Relaxed structures from a DFT study of Ni at the Σ5 (210)[001] symmetric tilt grain boundary in bcc Mo

They can include metastable forms and reference structures, such as a clean host or a free molecule. Learned potentials proposed many of the starting structures, and made any amorphous part.

A periodic cell (Mo145Ni), relaxed in r2SCAN with the first 21 atoms held:
146
Lattice="12.6031 0 0 0 7.0453 0 0 0 26.1918" pbc="T T T"
Mo 9.452 1.679 0
Mo 4.401 1.765 0.131
Mo 6.965 1.769 0.29
Mo 2.405 4.184 1.033
Mo 5.536 4.225 1.046
Mo 8.645 4.182 1.039
Mo 11.814 4.15 1.012
Mo 0.781 6.439 1.406
Mo 10.29 6.401 1.434
Mo 7.126 6.347 1.508
Mo 3.927 6.376 1.476
Mo 11.779 6.347 24.684
Mo 2.375 6.376 24.716
Mo 5.52 6.439 24.786
Mo 8.614 6.401 24.758
Mo 0.765 4.225 25.146
Mo 3.897 4.184 25.158
Mo 7.091 4.15 25.18
Mo 10.26 4.182 25.152
Mo 11.94 1.769 25.902
Mo 1.901 1.765 26.061
Mo 11.818 1.411 2.284
Mo 2.427 1.398 2.373
Mo 5.532 1.378 2.488
Mo 8.664 1.384 2.458
Mo 0.812 3.513 3.034
Mo 10.243 3.514 3.048
Mo 3.975 3.522 3.072
Mo 7.096 3.516 3.092
Mo 2.377 5.647 3.71
Mo 8.683 5.638 3.737
Mo 11.835 5.65 3.677
Mo 5.529 5.639 3.753
Mo 0.8 0.672 4.415
Mo 10.265 0.67 4.435
Mo 3.946 0.675 4.455
Mo 7.106 0.674 4.472
Mo 2.374 2.806 5.149
Mo 11.829 2.805 5.126
Mo 5.527 2.812 5.205
Mo 8.68 2.807 5.187
Mo 0.801 4.906 5.832
Mo 10.257 4.908 5.839
Mo 3.951 4.915 5.856
Mo 7.105 4.917 5.873
Mo 11.829 7.012 6.534
Mo 2.371 7.011 6.554
Mo 5.525 7.016 6.598
Mo 8.682 7.013 6.586
Mo 0.797 2.064 7.255
Mo 3.947 2.075 7.279
Mo 7.101 2.077 7.288
Mo 10.254 2.072 7.267
Mo 2.373 4.167 7.945
Mo 11.828 4.167 7.932
Mo 5.527 4.183 7.992
Mo 8.68 4.179 7.979
Mo 0.796 6.303 8.668
Mo 3.96 6.317 8.681
Mo 7.101 6.319 8.71
Mo 10.241 6.316 8.665
Mo 2.364 1.328 9.404
Mo 5.524 1.343 9.438
Mo 8.674 1.344 9.425
Mo 11.83 1.329 9.392
Mo 0.792 3.447 10.036
Mo 10.267 3.465 10.043
Mo 3.926 3.466 10.052
Mo 7.098 3.489 10.06
Mo 2.371 5.594 10.677
Mo 11.819 5.597 10.664
Mo 5.474 5.596 10.818
Mo 8.74 5.598 10.79
Mo 0.788 0.562 11.726
Mo 3.978 0.605 11.687
Mo 7.088 0.6 11.705
Mo 10.207 0.613 11.675
Mo 2.355 2.77 12.067
Mo 11.829 2.751 12.066
Mo 5.509 2.873 12.075
Mo 8.677 2.872 12.07
Ni 0.77 4.86 12.477
Mo 11.043 5.344 13.124
Mo 3.08 5.362 13.153
Mo 5.723 5.307 13.329
Mo 8.389 5.306 13.294
Mo 0.783 2.924 14.11
Mo 3.977 2.918 14.121
Mo 7.081 2.863 14.139
Mo 10.185 2.917 14.119
Mo 2.35 0.713 14.566
Mo 5.497 0.724 14.589
Mo 8.661 0.714 14.577
Mo 11.81 0.708 14.558
Mo 0.774 5.716 15.159
Mo 3.956 5.7 15.508
Mo 10.194 5.695 15.485
Mo 7.078 5.698 15.563
Mo 2.358 3.596 16.106
Mo 11.797 3.592 16.102
Mo 5.515 3.561 16.174
Mo 8.634 3.56 16.167
Mo 0.774 1.425 16.739
Mo 3.921 1.439 16.803
Mo 7.074 1.431 16.837
Mo 10.23 1.435 16.791
Mo 2.331 6.399 17.481
Mo 8.655 6.389 17.543
Mo 11.822 6.397 17.472
Mo 5.499 6.389 17.552
Mo 0.776 4.277 18.158
Mo 3.923 4.258 18.244
Mo 10.23 4.257 18.228
Mo 7.075 4.248 18.289
Mo 8.649 2.14 18.942
Mo 11.802 2.15 18.891
Mo 2.348 2.153 18.898
Mo 5.495 2.14 18.951
Mo 0.776 0.038 19.587
Mo 3.92 0.036 19.639
Mo 10.227 0.035 19.621
Mo 7.071 0.03 19.677
Mo 2.347 4.975 20.326
Mo 11.805 4.974 20.313
Mo 5.497 4.965 20.374
Mo 8.651 4.967 20.363
Mo 0.771 2.87 20.976
Mo 3.919 2.86 21.039
Mo 10.223 2.86 21.013
Mo 7.07 2.856 21.074
Mo 2.35 0.723 21.731
Mo 11.801 0.72 21.715
Mo 5.496 0.717 21.784
Mo 8.638 0.715 21.767
Mo 0.774 5.677 22.441
Mo 3.921 5.683 22.483
Mo 7.069 5.684 22.524
Mo 10.224 5.676 22.463
Mo 8.665 3.546 23.143
Mo 11.815 3.547 23.093
Mo 2.328 3.555 23.111
Mo 5.489 3.543 23.157
Mo 0.767 1.404 23.7
Mo 10.243 1.41 23.734
Mo 3.868 1.42 23.815
Mo 7.081 1.431 23.912

A periodic cell (Mo145Ni), relaxed in r2SCAN with the first 21 atoms held:
146
Lattice="12.6031 0 0 0 7.0453 0 0 0 26.1918" pbc="T T T"
Mo 9.452 1.679 0
Mo 4.401 1.765 0.131
Mo 6.965 1.769 0.29
Mo 2.405 4.184 1.033
Mo 5.536 4.225 1.046
Mo 8.645 4.182 1.039
Mo 11.814 4.15 1.012
Mo 0.781 6.439 1.406
Mo 10.29 6.401 1.434
Mo 7.126 6.347 1.508
Mo 3.927 6.376 1.476
Mo 11.779 6.347 24.684
Mo 2.375 6.376 24.716
Mo 5.52 6.439 24.786
Mo 8.614 6.401 24.758
Mo 0.765 4.225 25.146
Mo 3.897 4.184 25.158
Mo 7.091 4.15 25.18
Mo 10.26 4.182 25.152
Mo 11.94 1.769 25.902
Mo 1.901 1.765 26.061
Mo 11.819 1.411 2.283
Mo 2.425 1.4 2.376
Mo 5.53 1.377 2.487
Mo 8.663 1.383 2.457
Mo 0.812 3.515 3.036
Mo 10.243 3.514 3.047
Mo 3.974 3.524 3.074
Mo 7.094 3.514 3.09
Mo 2.376 5.649 3.717
Mo 8.683 5.637 3.73
Mo 11.834 5.652 3.678
Mo 5.526 5.639 3.753
Mo 0.799 0.675 4.418
Mo 10.266 0.668 4.433
Mo 3.943 0.677 4.456
Mo 7.103 0.674 4.47
Mo 11.829 2.805 5.126
Mo 2.373 2.809 5.16
Mo 5.522 2.813 5.205
Mo 8.679 2.807 5.176
Mo 0.801 4.909 5.831
Mo 10.256 4.906 5.84
Mo 3.946 4.919 5.862
Mo 7.1 4.916 5.867
Mo 11.831 7.013 6.535
Mo 2.368 7.015 6.571
Mo 5.517 7.017 6.597
Mo 8.68 7.013 6.569
Mo 0.796 2.074 7.258
Mo 3.941 2.08 7.281
Mo 7.096 2.076 7.286
Mo 10.253 2.064 7.263
Mo 11.827 4.167 7.932
Mo 2.37 4.182 7.969
Mo 5.52 4.184 7.991
Mo 8.676 4.169 7.956
Mo 0.806 6.316 8.659
Mo 3.943 6.32 8.704
Mo 7.083 6.322 8.686
Mo 10.248 6.305 8.675
Mo 2.367 1.343 9.418
Mo 5.514 1.347 9.438
Mo 8.677 1.333 9.412
Mo 11.816 1.33 9.394
Mo 10.245 3.449 10.04
Mo 0.77 3.464 10.036
Mo 3.937 3.49 10.055
Mo 7.109 3.471 10.059
Mo 8.667 5.599 10.682
Mo 11.824 5.596 10.664
Mo 2.301 5.6 10.79
Mo 5.568 5.601 10.813
Mo 0.826 0.617 11.673
Mo 3.942 0.602 11.7
Mo 7.054 0.61 11.694
Mo 10.243 0.564 11.732
Mo 8.679 2.766 12.072
Mo 11.808 2.763 12.067
Mo 2.354 2.876 12.065
Mo 5.522 2.877 12.074
Ni 10.258 4.864 12.48
Mo 12.581 5.364 13.124
Mo 7.941 5.353 13.154
Mo 2.627 5.31 13.293
Mo 5.296 5.311 13.325
Mo 0.836 2.925 14.114
Mo 3.94 2.868 14.137
Mo 7.043 2.919 14.125
Mo 10.239 2.927 14.113
Mo 2.355 0.721 14.57
Mo 5.521 0.724 14.586
Mo 8.669 0.716 14.571
Mo 11.811 0.715 14.559
Mo 10.241 5.717 15.166
Mo 0.82 5.701 15.486
Mo 7.061 5.701 15.506
Mo 3.939 5.701 15.559
Mo 8.653 3.596 16.113
Mo 11.817 3.598 16.101
Mo 2.376 3.565 16.16
Mo 5.495 3.564 16.174
Mo 10.231 1.427 16.745
Mo 0.776 1.441 16.784
Mo 3.936 1.434 16.831
Mo 7.09 1.439 16.808
Mo 2.356 6.394 17.534
Mo 8.677 6.4 17.49
Mo 11.788 6.402 17.472
Mo 5.516 6.392 17.55
Mo 0.777 4.261 18.222
Mo 10.233 4.279 18.165
Mo 3.939 4.252 18.279
Mo 7.091 4.259 18.252
Mo 2.356 2.144 18.932
Mo 8.656 2.153 18.908
Mo 11.8 2.154 18.89
Mo 5.513 2.143 18.951
Mo 0.772 0.039 19.611
Mo 10.223 0.038 19.596
Mo 3.938 0.032 19.66
Mo 7.089 0.039 19.655
Mo 8.658 4.973 20.338
Mo 11.798 4.977 20.312
Mo 2.354 4.972 20.35
Mo 5.513 4.967 20.374
Mo 0.771 2.864 20.996
Mo 10.223 2.87 20.993
Mo 3.929 2.858 21.052
Mo 7.08 2.861 21.061
Mo 2.357 0.718 21.749
Mo 8.645 0.721 21.749
Mo 11.797 0.722 21.715
Mo 5.508 0.719 21.784
Mo 0.773 5.675 22.446
Mo 3.932 5.681 22.494
Mo 7.079 5.691 22.513
Mo 10.224 5.68 22.456
Mo 11.812 3.548 23.093
Mo 2.33 3.55 23.121
Mo 8.668 3.552 23.131
Mo 5.497 3.546 23.157
Mo 0.767 1.402 23.705
Mo 10.241 1.412 23.73
Mo 3.874 1.419 23.819
Mo 7.09 1.434 23.909

A periodic cell (Mo145Ni), relaxed in r2SCAN with the first 21 atoms held:
146
Lattice="12.6031 0 0 0 7.0453 0 0 0 26.1918" pbc="T T T"
Mo 9.452 1.679 0
Mo 4.401 1.765 0.131
Mo 6.965 1.769 0.29
Mo 2.405 4.184 1.033
Mo 5.536 4.225 1.046
Mo 8.645 4.182 1.039
Mo 11.814 4.15 1.012
Mo 0.781 6.439 1.406
Mo 10.29 6.401 1.434
Mo 7.126 6.347 1.508
Mo 3.927 6.376 1.476
Mo 11.779 6.347 24.684
Mo 2.375 6.376 24.716
Mo 5.52 6.439 24.786
Mo 8.614 6.401 24.758
Mo 0.765 4.225 25.146
Mo 3.897 4.184 25.158
Mo 7.091 4.15 25.18
Mo 10.26 4.182 25.152
Mo 11.94 1.769 25.902
Mo 1.901 1.765 26.061
Mo 11.828 1.432 2.282
Mo 2.429 1.423 2.38
Mo 5.53 1.401 2.488
Mo 8.665 1.406 2.455
Mo 0.818 3.549 3.048
Mo 10.249 3.543 3.047
Mo 7.095 3.542 3.089
Mo 3.973 3.554 3.082
Mo 2.38 5.687 3.716
Mo 5.527 5.674 3.747
Mo 8.69 5.67 3.718
Mo 11.844 5.688 3.678
Mo 0.809 0.72 4.426
Mo 10.275 0.711 4.424
Mo 3.945 0.721 4.462
Mo 7.107 0.714 4.46
Mo 11.841 2.857 5.13
Mo 2.378 2.866 5.173
Mo 5.524 2.863 5.197
Mo 8.687 2.856 5.165
Mo 0.812 4.968 5.845
Mo 10.269 4.963 5.826
Mo 3.947 4.973 5.869
Mo 7.104 4.969 5.854
Mo 8.692 0.027 6.547
Mo 11.849 0.034 6.536
Mo 2.376 0.034 6.58
Mo 5.517 0.036 6.582
Mo 10.268 2.137 7.247
Mo 0.809 2.148 7.276
Mo 7.104 2.138 7.267
Mo 3.946 2.15 7.297
Mo 8.689 4.247 7.924
Mo 11.844 4.254 7.936
Mo 2.38 4.272 8.016
Mo 5.526 4.257 7.974
Mo 10.264 6.388 8.646
Mo 0.825 6.394 8.694
Mo 3.933 6.396 8.716
Mo 7.102 6.39 8.665
Mo 2.376 1.421 9.438
Mo 5.521 1.434 9.411
Mo 8.682 1.429 9.37
Mo 11.839 1.435 9.383
Mo 7.12 3.559 10.037
Mo 10.241 3.559 10.02
Mo 0.795 3.59 10.072
Mo 3.956 3.591 10.088
Mo 8.682 5.696 10.639
Mo 5.567 5.694 10.715
Mo 11.81 5.695 10.674
Mo 2.384 5.71 11.018
Mo 0.806 0.715 11.614
Mo 3.947 0.707 11.632
Mo 7.091 0.711 11.628
Mo 10.262 0.719 11.608
Mo 2.369 2.922 12.075
Mo 5.571 2.919 12.078
Mo 8.678 2.861 12.058
Mo 11.78 2.915 12.069
Mo 7.391 5.301 12.921
Mo 10.062 5.308 12.855
Mo 0.095 5.362 13.019
Mo 4.734 5.354 13.081
Ni 2.398 4.86 13.706
Mo 0.797 2.771 14.117
Mo 3.927 2.753 14.122
Mo 7.075 2.867 14.131
Mo 10.241 2.875 14.118
Mo 2.359 0.56 14.454
Mo 5.544 0.616 14.523
Mo 8.665 0.598 14.497
Mo 11.772 0.603 14.497
Mo 7.009 5.596 15.414
Mo 10.265 5.594 15.375
Mo 0.776 5.594 15.499
Mo 3.937 5.593 15.53
Mo 2.354 3.446 16.145
Mo 8.646 3.483 16.145
Mo 11.817 3.468 16.133
Mo 5.482 3.461 16.157
Mo 0.779 1.33 16.771
Mo 3.923 1.328 16.794
Mo 7.077 1.338 16.785
Mo 10.22 1.341 16.757
Mo 2.351 6.304 17.508
Mo 5.515 6.314 17.536
Mo 8.649 6.314 17.497
Mo 11.788 6.318 17.503
Mo 0.774 4.167 18.226
Mo 7.076 4.176 18.235
Mo 10.222 4.18 18.208
Mo 3.931 4.165 18.252
Mo 2.353 2.063 18.92
Mo 5.503 2.071 18.935
Mo 8.645 2.074 18.921
Mo 11.795 2.073 18.905
Mo 0.773 7.012 19.612
Mo 3.933 7.01 19.641
Mo 7.074 7.012 19.64
Mo 10.214 7.013 19.602
Mo 2.353 4.909 20.337
Mo 8.647 4.911 20.343
Mo 11.796 4.913 20.324
Mo 5.506 4.906 20.363
Mo 0.77 2.808 20.999
Mo 3.925 2.804 21.045
Mo 10.218 2.808 21.004
Mo 7.073 2.806 21.054
Mo 2.356 0.67 21.742
Mo 11.795 0.672 21.722
Mo 5.503 0.672 21.774
Mo 8.637 0.672 21.753
Mo 0.773 5.635 22.446
Mo 3.927 5.645 22.484
Mo 10.219 5.639 22.453
Mo 7.071 5.652 22.506
Mo 2.33 3.518 23.122
Mo 8.664 3.518 23.139
Mo 11.812 3.513 23.101
Mo 5.493 3.513 23.157
Mo 0.769 1.375 23.707
Mo 10.238 1.385 23.734
Mo 3.875 1.395 23.819
Mo 7.084 1.413 23.907

A periodic cell (Mo145Ni), relaxed in r2SCAN with the first 21 atoms held:
146
Lattice="12.6031 0 0 0 7.0453 0 0 0 26.1918" pbc="T T T"
Mo 9.452 1.679 0
Mo 4.401 1.765 0.131
Mo 6.965 1.769 0.29
Mo 2.405 4.184 1.033
Mo 5.536 4.225 1.046
Mo 8.645 4.182 1.039
Mo 11.814 4.15 1.012
Mo 0.781 6.439 1.406
Mo 10.29 6.401 1.434
Mo 7.126 6.347 1.508
Mo 3.927 6.376 1.476
Mo 11.779 6.347 24.684
Mo 2.375 6.376 24.716
Mo 5.52 6.439 24.786
Mo 8.614 6.401 24.758
Mo 0.765 4.225 25.146
Mo 3.897 4.184 25.158
Mo 7.091 4.15 25.18
Mo 10.26 4.182 25.152
Mo 11.94 1.769 25.902
Mo 1.901 1.765 26.061
Mo 11.814 1.421 2.282
Mo 2.423 1.408 2.374
Mo 5.53 1.384 2.484
Mo 8.662 1.394 2.458
Mo 0.809 3.523 3.035
Mo 3.973 3.53 3.071
Mo 7.094 3.526 3.092
Mo 10.241 3.529 3.051
Mo 2.374 5.657 3.699
Mo 5.527 5.651 3.747
Mo 8.682 5.654 3.729
Mo 11.832 5.666 3.678
Mo 0.798 0.69 4.415
Mo 10.262 0.688 4.434
Mo 3.941 0.691 4.452
Mo 7.105 0.691 4.469
Mo 11.828 2.824 5.126
Mo 2.37 2.831 5.157
Mo 5.522 2.829 5.194
Mo 8.678 2.83 5.183
Mo 0.797 4.928 5.824
Mo 3.945 4.934 5.85
Mo 10.253 4.931 5.838
Mo 7.102 4.936 5.867
Mo 2.366 7.033 6.545
Mo 11.82 7.041 6.525
Mo 5.528 7.042 6.574
Mo 8.681 7.037 6.578
Mo 0.794 2.096 7.252
Mo 3.938 2.097 7.275
Mo 7.096 2.104 7.288
Mo 10.252 2.102 7.267
Mo 11.825 4.207 7.926
Mo 2.367 4.216 7.974
Mo 5.519 4.207 7.967
Mo 8.675 4.212 7.984
Mo 0.776 6.349 8.637
Mo 7.1 6.345 8.692
Mo 10.242 6.344 8.671
Mo 3.958 6.351 8.663
Mo 2.364 1.31 9.426
Mo 5.52 1.373 9.405
Mo 8.67 1.366 9.425
Mo 11.816 1.373 9.371
Mo 0.807 3.497 10.019
Mo 3.91 3.499 10.035
Mo 10.259 3.515 10.044
Mo 7.077 3.519 10.062
Ni 2.357 5.641 10.527
Mo 11.884 5.644 10.648
Mo 5.434 5.638 10.687
Mo 8.678 5.619 10.822
Mo 10.215 0.63 11.648
Mo 7.107 0.618 11.669
Mo 0.776 0.684 11.675
Mo 3.963 0.665 11.706
Mo 2.352 2.853 12.043
Mo 11.85 2.859 12.038
Mo 5.469 2.872 12.05
Mo 8.671 2.891 12.073
Mo 1.002 5.299 12.794
Mo 3.577 5.302 12.867
Mo 11.134 5.34 13.116
Mo 6.041 5.342 13.181
Mo 8.6 5.271 13.38
Mo 7.098 2.844 14.123
Mo 0.76 2.936 14.095
Mo 3.96 2.928 14.109
Mo 10.215 2.852 14.121
Mo 2.351 0.636 14.485
Mo 5.47 0.682 14.535
Mo 11.853 0.662 14.503
Mo 8.663 0.701 14.591
Mo 0.768 5.646 15.36
Mo 3.972 5.655 15.419
Mo 10.219 5.664 15.538
Mo 7.089 5.667 15.563
Mo 2.36 3.537 16.119
Mo 11.79 3.529 16.128
Mo 5.526 3.524 16.15
Mo 8.65 3.527 16.17
Mo 0.781 1.393 16.745
Mo 3.93 1.396 16.776
Mo 7.078 1.401 16.823
Mo 10.23 1.399 16.803
Mo 2.356 6.366 17.492
Mo 5.496 6.362 17.53
Mo 8.655 6.359 17.549
Mo 11.818 6.366 17.5
Mo 0.782 4.23 18.196
Mo 3.932 4.229 18.226
Mo 7.077 4.221 18.281
Mo 10.231 4.223 18.252
Mo 2.355 2.123 18.902
Mo 5.498 2.116 18.934
Mo 8.648 2.113 18.942
Mo 11.806 2.118 18.907
Mo 0.785 0.011 19.596
Mo 3.926 0.01 19.628
Mo 10.228 0.008 19.637
Mo 7.068 0.01 19.672
Mo 2.355 4.951 20.33
Mo 11.808 4.95 20.327
Mo 5.499 4.944 20.365
Mo 8.65 4.944 20.363
Mo 0.777 2.844 20.987
Mo 3.923 2.84 21.033
Mo 10.224 2.84 21.024
Mo 7.069 2.839 21.074
Mo 2.356 0.705 21.732
Mo 11.802 0.7 21.724
Mo 5.497 0.701 21.776
Mo 8.637 0.697 21.767
Mo 0.778 5.661 22.443
Mo 3.925 5.67 22.48
Mo 7.069 5.674 22.523
Mo 10.224 5.66 22.47
Mo 2.331 3.542 23.114
Mo 8.663 3.532 23.146
Mo 11.815 3.532 23.099
Mo 5.491 3.534 23.153
Mo 0.771 1.391 23.704
Mo 10.242 1.4 23.738
Mo 3.873 1.411 23.815
Mo 7.077 1.425 23.914

A periodic cell (Mo145Ni), relaxed in r2SCAN with the first 21 atoms held:
146
Lattice="12.6031 0 0 0 7.0453 0 0 0 26.1918" pbc="T T T"
Mo 9.452 1.679 0
Mo 4.401 1.765 0.131
Mo 6.965 1.769 0.29
Mo 2.405 4.184 1.033
Mo 5.536 4.225 1.046
Mo 8.645 4.182 1.039
Mo 11.814 4.15 1.012
Mo 0.781 6.439 1.406
Mo 10.29 6.401 1.434
Mo 7.126 6.347 1.508
Mo 3.927 6.376 1.476
Mo 11.779 6.347 24.684
Mo 2.375 6.376 24.716
Mo 5.52 6.439 24.786
Mo 8.614 6.401 24.758
Mo 0.765 4.225 25.146
Mo 3.897 4.184 25.158
Mo 7.091 4.15 25.18
Mo 10.26 4.182 25.152
Mo 11.94 1.769 25.902
Mo 1.901 1.765 26.061
Mo 11.82 1.42 2.284
Mo 2.424 1.408 2.372
Mo 5.531 1.388 2.487
Mo 8.666 1.392 2.454
Mo 0.81 3.53 3.04
Mo 3.973 3.532 3.071
Mo 7.096 3.523 3.088
Mo 10.245 3.528 3.051
Mo 5.528 5.649 3.736
Mo 2.373 5.663 3.71
Mo 8.687 5.652 3.73
Mo 11.835 5.669 3.677
Mo 0.798 0.694 4.418
Mo 3.944 0.691 4.45
Mo 10.269 0.689 4.434
Mo 7.105 0.69 4.466
Mo 2.372 2.827 5.149
Mo 11.83 2.832 5.135
Mo 5.524 2.836 5.201
Mo 8.682 2.825 5.175
Mo 0.797 4.933 5.832
Mo 3.945 4.936 5.849
Mo 10.26 4.931 5.839
Mo 7.105 4.935 5.859
Mo 2.358 7.041 6.545
Mo 11.832 7.04 6.545
Mo 5.522 7.036 6.571
Mo 8.696 7.04 6.559
Mo 0.797 2.105 7.263
Mo 3.945 2.099 7.273
Mo 7.1 2.098 7.278
Mo 10.256 2.104 7.268
Mo 2.372 4.208 7.942
Mo 5.524 4.22 7.993
Mo 8.681 4.206 7.95
Mo 11.83 4.212 7.962
Mo 0.79 6.343 8.668
Mo 10.26 6.344 8.671
Mo 3.928 6.353 8.659
Mo 7.114 6.353 8.663
Mo 5.52 1.313 9.441
Mo 2.365 1.371 9.386
Mo 8.681 1.373 9.391
Mo 11.827 1.365 9.409
Mo 0.807 3.516 10.044
Mo 3.966 3.498 10.034
Mo 7.074 3.503 10.036
Mo 10.233 3.516 10.044
Ni 5.514 5.644 10.535
Mo 2.443 5.641 10.67
Mo 8.609 5.642 10.661
Mo 11.824 5.62 10.816
Mo 0.771 0.625 11.652
Mo 10.269 0.632 11.652
Mo 3.919 0.668 11.705
Mo 7.113 0.681 11.696
Mo 2.403 2.867 12.043
Mo 5.519 2.853 12.048
Mo 8.629 2.873 12.048
Mo 11.814 2.892 12.065
Mo 6.832 5.309 12.82
Mo 4.252 5.299 12.852
Mo 9.298 5.371 13.136
Mo 1.787 5.34 13.155
Mo 11.834 5.272 13.373
Mo 0.765 2.847 14.118
Mo 3.907 2.927 14.107
Mo 7.104 2.946 14.105
Mo 10.251 2.859 14.117
Mo 5.508 0.637 14.495
Mo 2.396 0.675 14.514
Mo 8.607 0.677 14.516
Mo 11.797 0.704 14.581
Mo 3.897 5.652 15.405
Mo 7.101 5.652 15.387
Mo 0.767 5.668 15.545
Mo 10.236 5.667 15.545
Mo 2.332 3.526 16.137
Mo 5.5 3.536 16.132
Mo 8.668 3.528 16.142
Mo 11.803 3.529 16.16
Mo 0.775 1.402 16.8
Mo 3.93 1.394 16.773
Mo 7.071 1.395 16.77
Mo 10.22 1.401 16.803
Mo 2.364 6.364 17.511
Mo 5.502 6.364 17.508
Mo 8.635 6.365 17.518
Mo 11.801 6.362 17.534
Mo 3.931 4.229 18.223
Mo 7.074 4.229 18.229
Mo 0.778 4.222 18.25
Mo 10.22 4.225 18.254
Mo 2.358 2.117 18.916
Mo 5.5 2.122 18.919
Mo 8.638 2.119 18.923
Mo 11.797 2.113 18.927
Mo 0.784 0.01 19.63
Mo 3.938 0.01 19.626
Mo 7.064 0.012 19.639
Mo 10.206 0.01 19.637
Mo 11.797 4.95 20.339
Mo 2.359 4.95 20.341
Mo 5.501 4.946 20.352
Mo 8.639 4.947 20.352
Mo 0.774 2.843 21.009
Mo 3.927 2.841 21.032
Mo 10.213 2.841 21.024
Mo 7.067 2.842 21.052
Mo 2.359 0.702 21.742
Mo 11.795 0.699 21.733
Mo 5.5 0.705 21.766
Mo 8.631 0.7 21.757
Mo 0.776 5.66 22.457
Mo 3.928 5.671 22.48
Mo 7.066 5.678 22.509
Mo 10.216 5.662 22.47
Mo 2.332 3.54 23.12
Mo 5.492 3.537 23.146
Mo 8.66 3.535 23.139
Mo 11.812 3.531 23.106
Mo 0.77 1.391 23.71
Mo 10.236 1.401 23.737
Mo 3.876 1.411 23.816
Mo 7.079 1.427 23.91

A periodic cell (Mo145Ni), relaxed in r2SCAN with the first 21 atoms held:
146
Lattice="12.6031 0 0 0 7.0453 0 0 0 26.1918" pbc="T T T"
Mo 9.452 1.679 0
Mo 4.401 1.765 0.131
Mo 6.965 1.769 0.29
Mo 2.405 4.184 1.033
Mo 5.536 4.225 1.046
Mo 8.645 4.182 1.039
Mo 11.814 4.15 1.012
Mo 0.781 6.439 1.406
Mo 10.29 6.401 1.434
Mo 7.126 6.347 1.508
Mo 3.927 6.376 1.476
Mo 11.779 6.347 24.684
Mo 2.375 6.376 24.716
Mo 5.52 6.439 24.786
Mo 8.614 6.401 24.758
Mo 0.765 4.225 25.146
Mo 3.897 4.184 25.158
Mo 7.091 4.15 25.18
Mo 10.26 4.182 25.152
Mo 11.94 1.769 25.902
Mo 1.901 1.765 26.061
Mo 11.822 1.419 2.281
Mo 2.428 1.408 2.375
Mo 5.532 1.385 2.484
Mo 8.666 1.394 2.457
Mo 0.815 3.528 3.039
Mo 10.245 3.524 3.047
Mo 3.975 3.535 3.074
Mo 7.097 3.524 3.089
Mo 8.687 5.649 3.721
Mo 2.378 5.665 3.707
Mo 5.529 5.652 3.747
Mo 11.838 5.666 3.677
Mo 0.803 0.692 4.417
Mo 10.268 0.688 4.433
Mo 3.945 0.695 4.453
Mo 7.108 0.69 4.466
Mo 11.832 2.825 5.125
Mo 2.375 2.833 5.156
Mo 5.526 2.83 5.194
Mo 8.683 2.832 5.184
Mo 0.803 4.931 5.831
Mo 10.26 4.929 5.831
Mo 3.948 4.938 5.855
Mo 7.105 4.935 5.862
Mo 11.843 7.042 6.524
Mo 2.372 7.04 6.562
Mo 5.515 7.042 6.573
Mo 8.686 7.034 6.561
Mo 0.798 2.104 7.259
Mo 3.947 2.108 7.282
Mo 7.105 2.098 7.282
Mo 10.256 2.098 7.26
Mo 11.831 4.206 7.925
Mo 2.375 4.214 7.972
Mo 5.528 4.209 7.967
Mo 8.681 4.219 7.986
Mo 10.268 6.35 8.642
Mo 0.805 6.344 8.665
Mo 3.942 6.346 8.685
Mo 7.083 6.355 8.67
Mo 8.678 1.313 9.433
Mo 2.372 1.366 9.416
Mo 5.52 1.374 9.405
Mo 11.832 1.372 9.371
Mo 0.778 3.515 10.037
Mo 7.126 3.499 10.04
Mo 10.23 3.501 10.023
Mo 3.958 3.521 10.06
Ni 8.678 5.646 10.531
Mo 11.764 5.644 10.644
Mo 5.604 5.641 10.691
Mo 2.363 5.621 10.817
Mo 0.82 0.637 11.646
Mo 3.928 0.618 11.665
Mo 7.073 0.66 11.712
Mo 10.263 0.686 11.681
Mo 8.68 2.849 12.047
Mo 11.784 2.865 12.039
Mo 2.36 2.893 12.067
Mo 5.561 2.868 12.051
Mo 10.032 5.307 12.787
Mo 7.46 5.293 12.88
Mo 12.504 5.361 13.111
Mo 4.995 5.331 13.183
Mo 2.428 5.273 13.375
Mo 3.921 2.839 14.122
Mo 0.805 2.86 14.116
Mo 7.058 2.916 14.114
Mo 10.255 2.945 14.096
Mo 8.665 0.634 14.491
Mo 5.542 0.679 14.536
Mo 11.761 0.667 14.501
Mo 2.345 0.701 14.582
Mo 10.243 5.647 15.36
Mo 7.041 5.652 15.425
Mo 0.791 5.665 15.534
Mo 3.924 5.666 15.559
Mo 8.647 3.535 16.127
Mo 11.819 3.53 16.127
Mo 2.358 3.527 16.163
Mo 5.482 3.522 16.151
Mo 10.222 1.393 16.749
Mo 0.772 1.401 16.794
Mo 3.929 1.399 16.817
Mo 7.077 1.392 16.786
Mo 2.352 6.36 17.539
Mo 5.513 6.359 17.53
Mo 8.649 6.364 17.501
Mo 11.788 6.367 17.501
Mo 0.774 4.224 18.244
Mo 7.078 4.227 18.236
Mo 10.223 4.23 18.203
Mo 3.933 4.22 18.272
Mo 2.353 2.113 18.933
Mo 5.507 2.115 18.935
Mo 8.645 2.121 18.912
Mo 11.793 2.12 18.905
Mo 0.768 0.011 19.626
Mo 7.079 0.01 19.646
Mo 10.211 0.01 19.604
Mo 3.938 0.007 19.655
Mo 8.647 4.946 20.342
Mo 11.793 4.951 20.326
Mo 2.353 4.948 20.35
Mo 5.508 4.943 20.365
Mo 0.767 2.843 21.006
Mo 10.216 2.842 21.004
Mo 3.927 2.837 21.053
Mo 7.074 2.841 21.056
Mo 2.356 0.699 21.749
Mo 11.793 0.701 21.724
Mo 5.504 0.701 21.776
Mo 8.638 0.701 21.75
Mo 0.772 5.66 22.454
Mo 3.929 5.668 22.493
Mo 7.073 5.676 22.512
Mo 10.217 5.663 22.457
Mo 2.33 3.537 23.125
Mo 8.663 3.537 23.134
Mo 11.81 3.532 23.099
Mo 5.494 3.533 23.154
Mo 0.767 1.391 23.709
Mo 10.237 1.4 23.734
Mo 3.875 1.409 23.821
Mo 7.085 1.426 23.909
